Relaxed structures: Fm-3m BaS(100) on F-43m CdTe(110)

3 cells of BaS(100) on 2 of CdTe(110), with [011] along [1-10]; the film is strained by +2.2% and −3.7% in the plane and +0.5% along its normal. The learned potential PET-MAD placed the film on the substrate, for up to three pairs of terminations. DFT then relaxed up to 6 Å on each side of the interface, with the rest of the substrate held and the rest of the film rigid, and the same atoms of each slab alone.

The interface (18 Ba, 20 Cd, 18 S and 20 Te atoms), relaxed in r2SCAN+rVV10:
76
Lattice="4.6152 0 0 0 13.0538 0 0 0 53.76" pbc="T T F"
Te 4.613 5.041 6.856
Te 4.613 11.568 6.856
Cd 2.304 3.733 7.663
Cd 2.304 10.26 7.663
Cd 4.614 6.459 9.276
Cd 4.614 12.986 9.276
Te 2.305 1.579 9.405
Te 2.305 8.106 9.405
Cd 2.308 3.264 11.667
Te 0 4.895 11.667
Cd 2.308 9.79 11.667
Te 0 11.422 11.667
Cd 0 0 13.975
Te 2.308 1.632 13.975
Cd 0 6.527 13.975
Te 2.308 8.159 13.975
Cd 2.308 3.264 16.282
Te 0 4.895 16.282
Cd 2.308 9.79 16.282
Te 0 11.422 16.282
Cd 0 0 18.59
Te 2.308 1.632 18.59
Cd 0 6.527 18.59
Te 2.308 8.159 18.59
Cd 2.308 3.264 20.897
Te 0 4.895 20.897
Cd 2.308 9.79 20.897
Te 0 11.422 20.897
Cd 0 0 23.205
Te 2.308 1.632 23.205
Cd 0 6.527 23.205
Te 2.308 8.159 23.205
Cd 2.292 3.403 25.431
Cd 2.295 9.796 25.464
Te 4.602 11.413 25.483
Te 4.6 4.997 25.64
Cd 4.592 0.555 27.137
Te 2.282 8.171 27.659
Te 2.284 1.846 27.865
Cd 4.589 6.66 28.119
S 4.581 6.228 30.671
Ba 2.272 3.995 30.853
Ba 2.27 8.593 30.992
Ba 2.271 12.84 30.972
S 4.58 1.931 31.112
S 4.578 10.687 31.052
S 2.269 4.165 34.065
Ba 4.577 6.29 34.103
S 2.269 8.444 34.135
Ba 4.577 1.953 34.163
Ba 4.577 10.673 34.164
S 2.269 12.829 34.153
S 4.577 1.951 37.339
Ba 2.269 4.127 37.339
S 4.577 6.303 37.339
Ba 2.269 8.478 37.339
S 4.577 10.654 37.339
Ba 2.269 12.829 37.339
Ba 4.577 1.951 40.549
S 2.269 4.127 40.549
Ba 4.577 6.303 40.549
S 2.269 8.478 40.549
Ba 4.577 10.654 40.549
S 2.269 12.829 40.549
S 4.579 1.958 43.773
Ba 2.273 4.132 43.764
S 4.579 6.309 43.773
Ba 2.273 8.483 43.764
S 4.579 10.66 43.773
Ba 2.273 12.834 43.764
Ba 4.58 1.952 46.91
S 2.272 4.129 46.901
Ba 4.58 6.304 46.91
S 2.272 8.48 46.901
Ba 4.58 10.655 46.91
S 2.272 12.832 46.901

The strained slab of Fm-3m BaS(100) alone (18 Ba and 18 S atoms), relaxed in r2SCAN+rVV10:
36
Lattice="4.6152 0 0 0 13.0538 0 0 0 30.24" pbc="T T F"
S 4.575 1.957 7.162
Ba 2.268 4.13 7.152
S 4.577 6.309 7.16
Ba 2.273 8.482 7.152
S 4.575 10.66 7.161
Ba 2.266 12.832 7.155
Ba 4.574 1.957 10.299
S 2.264 4.133 10.29
Ba 4.573 6.307 10.299
S 2.265 8.485 10.292
Ba 4.572 10.659 10.298
S 2.265 12.835 10.293
S 4.574 1.954 13.517
Ba 2.266 4.13 13.517
S 4.574 6.306 13.517
Ba 2.266 8.481 13.517
S 4.574 10.657 13.517
Ba 2.266 12.832 13.517
Ba 4.574 1.954 16.727
S 2.266 4.13 16.727
Ba 4.574 6.306 16.727
S 2.266 8.481 16.727
Ba 4.574 10.657 16.727
S 2.266 12.832 16.727
Ba 2.27 4.135 19.942
Ba 2.27 8.486 19.942
Ba 2.27 12.837 19.942
S 4.576 1.961 19.951
S 4.576 6.312 19.951
S 4.576 10.663 19.951
Ba 4.577 1.955 23.088
S 2.269 4.132 23.079
Ba 4.577 6.306 23.088
S 2.269 8.483 23.079
Ba 4.577 10.658 23.088
S 2.269 12.835 23.079
